Relaxed surfaces of ScTi3N4 (Cmmm)

Miller indices refer to the conventional cell with roughly a = 6.1 Å, b = 8.6 Å, c = 3.0 Å. A slab's termination, or an adsorbate's site, needn't be the most stable one. Unless it was free, the lattice is the bulk crystal's, which may come from another functional.

A (001) slab (12 N, 3 Sc and 9 Ti atoms), relaxed in RPBE:
24
Lattice="5.3092 0 0 -1.761 5.0086 0 0 0 24.0844" pbc="T T F"
N 0.741 1.483 7.56
Ti -0.782 2.462 7.736
Sc 0.028 0.018 8.952
N 3.563 1.314 8.976
Ti 1.707 2.421 9.03
N 0.026 3.677 9.003
Ti 0.942 4.966 10.44
N 0.95 1.256 10.495
N 2.647 3.716 10.497
Ti 4.377 2.523 10.617
N 3.523 1.266 12.042
Ti 1.792 2.492 12.042
N 0.039 3.733 12.042
Sc -1.748 4.999 12.042
Ti 2.62 0.043 13.468
N 0.92 1.278 13.587
Ti -0.825 2.473 13.645
N 2.679 3.696 13.589
N 3.49 1.212 15.108
Ti 1.83 2.595 15.055
N 0.088 3.765 15.081
Sc 3.54 4.976 15.132
Ti 0.966 4.93 16.348
N 2.395 3.817 16.525

A (001) slab with N added as an adsorbate (13 N, 3 Sc and 9 Ti atoms), relaxed in RPBE with the first 14 atoms held:
25
Lattice="5.3092 0 0 -1.761 5.0086 0 0 0 24.0844" pbc="T T F"
N 0.741 1.483 6.31
Ti -0.782 2.462 6.486
Sc 0.028 0.018 7.702
N 3.563 1.314 7.726
Ti 1.707 2.421 7.78
N 0.026 3.677 7.753
N 0.95 1.256 9.245
N 2.647 3.716 9.247
Ti 0.942 4.966 9.19
Ti 4.377 2.523 9.367
N 3.523 1.266 10.792
Ti 1.792 2.492 10.792
N 0.039 3.733 10.792
Sc -1.748 4.999 10.792
Ti 2.667 0 12.197
N 0.903 1.293 12.307
N 2.679 3.688 12.307
Ti -0.854 2.499 12.404
N 3.493 1.211 13.747
N 0.091 3.776 13.748
Sc -1.744 4.998 14.018
Ti 1.794 2.496 14.104
Ti 0.911 5 15.088
N 1.199 1.15 15.301
N 2.384 3.836 15.301
